Relaxed structures: Fm-3m Al(110) on Pm-3m Ca3PN(110)

11 cells of Al(110) on 4 of Ca3PN(110), with [3-3-2] along [001]; the film is strained by +0.7% and +0.7% in the plane and −0.3% along its normal. The learned potential PET-MAD placed the film on the substrate, for up to three pairs of terminations. DFT then relaxed up to 6 Å on each side of the interface, with the rest of the substrate held and the rest of the film rigid, and the same atoms of each slab alone.

The interface (Al99Ca84N28P28), relaxed in r2SCAN+rVV10:
239
Lattice="9.3948 0 0 0 13.2863 0 0 0 50.4" pbc="T T F"
Ca 2.343 5.434 7.693
Ca 7.04 5.434 7.693
Ca 2.343 12.078 7.693
Ca 7.04 12.078 7.693
Ca 4.695 3.083 8.728
Ca 9.392 3.083 8.728
Ca 4.695 9.726 8.728
Ca 9.392 9.726 8.728
N 2.345 3.471 8.754
N 7.042 3.471 8.754
N 2.345 10.114 8.754
N 7.042 10.114 8.754
P 4.69 6.525 9.039
P 9.387 6.525 9.039
P 4.69 13.168 9.039
P 9.387 13.168 9.039
Ca 2.348 1.42 10.216
Ca 7.046 1.42 10.216
Ca 2.348 8.063 10.216
Ca 7.046 8.063 10.216
Ca 2.348 4.696 10.72
Ca 7.046 4.696 10.72
Ca 2.348 11.339 10.72
Ca 7.046 11.339 10.72
Ca 0 0.044 12.12
Ca 4.697 0.044 12.12
N 2.346 6.624 12.109
N 7.044 6.624 12.109
Ca 0 6.687 12.12
Ca 4.697 6.687 12.12
N 2.346 13.267 12.109
N 7.044 13.267 12.109
P 4.691 3.273 12.182
P 9.388 3.273 12.182
P 4.691 9.916 12.182
P 9.388 9.916 12.182
Ca 2.349 1.661 13.764
Ca 7.046 1.661 13.764
Ca 2.349 4.982 13.764
Ca 7.046 4.982 13.764
Ca 2.349 8.304 13.764
Ca 7.046 8.304 13.764
Ca 2.349 11.625 13.764
Ca 7.046 11.625 13.764
P 0 0 15.424
P 4.697 0 15.424
Ca 0 3.322 15.424
N 2.349 3.322 15.424
Ca 4.697 3.322 15.424
N 7.046 3.322 15.424
P 0 6.643 15.424
P 4.697 6.643 15.424
Ca 0 9.965 15.424
N 2.349 9.965 15.424
Ca 4.697 9.965 15.424
N 7.046 9.965 15.424
Ca 2.349 1.661 17.085
Ca 7.046 1.661 17.085
Ca 2.349 4.982 17.085
Ca 7.046 4.982 17.085
Ca 2.349 8.304 17.085
Ca 7.046 8.304 17.085
Ca 2.349 11.625 17.085
Ca 7.046 11.625 17.085
Ca 0 0 18.746
N 2.349 0 18.746
Ca 4.697 0 18.746
N 7.046 0 18.746
P 0 3.322 18.746
P 4.697 3.322 18.746
Ca 0 6.643 18.746
N 2.349 6.643 18.746
Ca 4.697 6.643 18.746
N 7.046 6.643 18.746
P 0 9.965 18.746
P 4.697 9.965 18.746
Ca 2.349 1.661 20.407
Ca 7.046 1.661 20.407
Ca 2.349 4.982 20.407
Ca 7.046 4.982 20.407
Ca 2.349 8.304 20.407
Ca 7.046 8.304 20.407
Ca 2.349 11.625 20.407
Ca 7.046 11.625 20.407
P 0 0 22.067
P 4.697 0 22.067
Ca 0 3.322 22.067
N 2.349 3.322 22.067
Ca 4.697 3.322 22.067
N 7.046 3.322 22.067
P 0 6.643 22.067
P 4.697 6.643 22.067
Ca 0 9.965 22.067
N 2.349 9.965 22.067
Ca 4.697 9.965 22.067
N 7.046 9.965 22.067
Ca 2.349 1.661 23.728
Ca 7.046 1.661 23.728
Ca 2.349 4.982 23.728
Ca 7.046 4.982 23.728
Ca 2.349 8.304 23.728
Ca 7.046 8.304 23.728
Ca 2.349 11.625 23.728
Ca 7.046 11.625 23.728
Ca 9.371 0.191 25.314
P 0.002 3.285 25.332
Ca 4.694 6.472 25.344
Ca 0.003 6.859 25.321
P 9.359 9.951 25.328
Ca 4.686 13.202 25.328
N 2.332 0.003 25.369
N 7.024 0.011 25.388
P 4.676 3.32 25.409
N 2.349 6.632 25.399
N 7.046 6.636 25.373
P 4.682 9.993 25.417
Ca 2.107 11.502 26.844
Ca 7.309 4.865 26.919
Ca 2.033 4.879 26.953
Ca 7.261 11.578 26.958
Ca 2.417 1.558 27.119
Ca 6.889 8.202 27.114
Ca 6.867 1.539 27.192
Ca 2.547 8.132 27.209
P 9.386 6.66 28.232
P 9.373 13.208 28.234
P 4.781 6.537 28.269
P 4.614 13.271 28.272
Ca 4.715 10.406 28.604
Ca 4.643 3.723 28.659
Ca 9.379 9.646 28.652
N 2.318 10.135 28.805
N 2.257 3.434 28.925
N 7.01 3.435 28.864
N 7.069 10.114 28.861
Ca 9.337 2.851 28.963
Ca 7.239 5.914 30.027
Ca 2.11 12.286 29.977
Ca 1.778 5.64 30.266
Al 4.58 7.602 30.433
Al 2.561 9.285 30.436
Ca 7.604 12.432 30.412
Al 4.75 0.801 30.51
Al 2.53 2.416 30.457
Al 6.824 9.306 30.51
Al 6.805 2.763 30.59
Al 0.062 9.184 31.712
Al 4.798 11.422 31.723
Al 0.759 0.982 31.799
Al 8.838 4.183 31.906
Al 4.566 3.131 32.104
Al 4.076 5.756 32.255
Al 2.3 7.939 32.912
Al 0.466 11.69 32.896
Al 5.674 0.641 32.995
Al 1.811 3.312 32.982
Al 9.056 6.745 32.974
Al 4.793 9.056 33.019
Al 7.247 10.429 32.987
Al 2.978 12.958 33.015
Al 8.056 1.902 33.065
Al 6.548 5.488 33.126
Al 2.63 10.431 34.229
Al 1.893 5.647 34.305
Al 7.77 12.77 34.348
Al 3.597 1.932 34.429
Al 6.959 7.981 34.356
Al 0.098 9.226 34.388
Al 5.142 11.592 34.41
Al 0.913 0.868 34.455
Al 6.043 3.148 34.461
Al 8.69 4.308 34.499
Al 4.431 6.817 34.564
Al 1.431 3.196 35.845
Al 3.937 4.378 35.849
Al 9.085 6.79 35.812
Al 2.218 8.021 35.821
Al 7.337 10.412 35.838
Al 0.51 11.635 35.795
Al 3.043 12.821 35.841
Al 5.646 0.716 35.864
Al 8.182 1.945 35.877
Al 6.531 5.584 35.886
Al 4.769 9.227 35.859
Al 0.942 0.752 37.267
Al 3.504 1.959 37.267
Al 6.066 3.167 37.267
Al 8.628 4.375 37.267
Al 1.796 5.583 37.267
Al 4.358 6.791 37.267
Al 6.92 7.999 37.267
Al 0.087 9.207 37.267
Al 2.65 10.415 37.267
Al 5.212 11.622 37.267
Al 7.774 12.83 37.267
Al 5.639 0.75 38.698
Al 8.201 1.958 38.698
Al 1.368 3.166 38.698
Al 3.931 4.373 38.698
Al 6.493 5.581 38.698
Al 9.055 6.789 38.698
Al 2.222 7.997 38.698
Al 4.785 9.205 38.698
Al 7.347 10.413 38.698
Al 0.514 11.62 38.698
Al 3.076 12.828 38.698
Al 0.941 0.749 40.059
Al 3.503 1.957 40.059
Al 6.066 3.165 40.059
Al 8.628 4.373 40.059
Al 1.795 5.58 40.059
Al 4.357 6.788 40.059
Al 6.92 7.996 40.059
Al 0.087 9.204 40.059
Al 2.649 10.412 40.059
Al 5.211 11.62 40.059
Al 7.774 12.828 40.059
Al 5.632 0.746 41.526
Al 8.194 1.954 41.526
Al 1.361 3.162 41.526
Al 3.924 4.37 41.526
Al 6.486 5.577 41.526
Al 9.048 6.785 41.526
Al 2.216 7.993 41.526
Al 4.778 9.201 41.526
Al 7.34 10.409 41.526
Al 0.507 11.617 41.526
Al 3.07 12.824 41.526
Al 0.935 0.744 42.825
Al 3.498 1.952 42.825
Al 6.06 3.16 42.825
Al 8.622 4.368 42.825
Al 1.79 5.576 42.825
Al 4.352 6.784 42.825
Al 6.914 7.991 42.825
Al 0.081 9.199 42.825
Al 2.644 10.407 42.825
Al 5.206 11.615 42.825
Al 7.768 12.823 42.825

The strained slab of Fm-3m Al(110) alone (Al99), relaxed in r2SCAN+rVV10:
99
Lattice="9.3948 0 0 0 13.2863 0 0 0 25.6" pbc="T T F"
Al 0.898 0.832 7.157
Al 3.46 2.039 7.157
Al 6.022 3.247 7.157
Al 8.585 4.455 7.157
Al 1.752 5.663 7.157
Al 4.314 6.871 7.157
Al 6.876 8.079 7.157
Al 0.044 9.287 7.157
Al 2.606 10.494 7.157
Al 5.168 11.702 7.157
Al 7.73 12.91 7.157
Al 5.595 0.832 8.506
Al 8.158 2.04 8.506
Al 1.325 3.247 8.506
Al 3.887 4.455 8.506
Al 6.449 5.663 8.506
Al 9.012 6.871 8.506
Al 2.179 8.079 8.506
Al 4.741 9.287 8.506
Al 7.303 10.495 8.506
Al 0.471 11.702 8.506
Al 3.033 12.91 8.506
Al 0.898 0.832 9.947
Al 3.461 2.04 9.947
Al 6.023 3.248 9.947
Al 8.585 4.456 9.947
Al 1.752 5.664 9.947
Al 4.315 6.871 9.947
Al 6.877 8.079 9.947
Al 0.044 9.287 9.947
Al 2.606 10.495 9.947
Al 5.169 11.703 9.947
Al 7.731 12.911 9.947
Al 5.596 0.833 11.361
Al 8.158 2.04 11.361
Al 1.325 3.248 11.361
Al 3.888 4.456 11.361
Al 6.45 5.664 11.361
Al 9.012 6.872 11.361
Al 2.179 8.08 11.361
Al 4.742 9.287 11.361
Al 7.304 10.495 11.361
Al 0.471 11.703 11.361
Al 3.034 12.911 11.361
Al 0.899 0.833 12.794
Al 3.461 2.041 12.794
Al 6.024 3.249 12.794
Al 8.586 4.456 12.794
Al 1.753 5.664 12.794
Al 4.315 6.872 12.794
Al 6.878 8.08 12.794
Al 0.045 9.288 12.794
Al 2.607 10.496 12.794
Al 5.169 11.704 12.794
Al 7.732 12.912 12.794
Al 5.596 0.831 14.225
Al 8.158 2.039 14.225
Al 1.326 3.247 14.225
Al 3.888 4.455 14.225
Al 6.45 5.662 14.225
Al 9.012 6.87 14.225
Al 2.18 8.078 14.225
Al 4.742 9.286 14.225
Al 7.304 10.494 14.225
Al 0.472 11.702 14.225
Al 3.034 12.91 14.225
Al 0.898 0.83 15.586
Al 3.461 2.038 15.586
Al 6.023 3.246 15.586
Al 8.585 4.454 15.586
Al 1.752 5.662 15.586
Al 4.315 6.87 15.586
Al 6.877 8.077 15.586
Al 0.044 9.285 15.586
Al 2.607 10.493 15.586
Al 5.169 11.701 15.586
Al 7.731 12.909 15.586
Al 5.589 0.827 17.052
Al 8.151 2.035 17.052
Al 1.319 3.243 17.052
Al 3.881 4.451 17.052
Al 6.443 5.659 17.052
Al 9.005 6.866 17.052
Al 2.173 8.074 17.052
Al 4.735 9.282 17.052
Al 7.297 10.49 17.052
Al 0.465 11.698 17.052
Al 3.027 12.906 17.052
Al 0.893 0.826 18.352
Al 3.455 2.034 18.352
Al 6.017 3.241 18.352
Al 8.58 4.449 18.352
Al 1.747 5.657 18.352
Al 4.309 6.865 18.352
Al 6.871 8.073 18.352
Al 0.039 9.281 18.352
Al 2.601 10.489 18.352
Al 5.163 11.696 18.352
Al 7.726 12.904 18.352
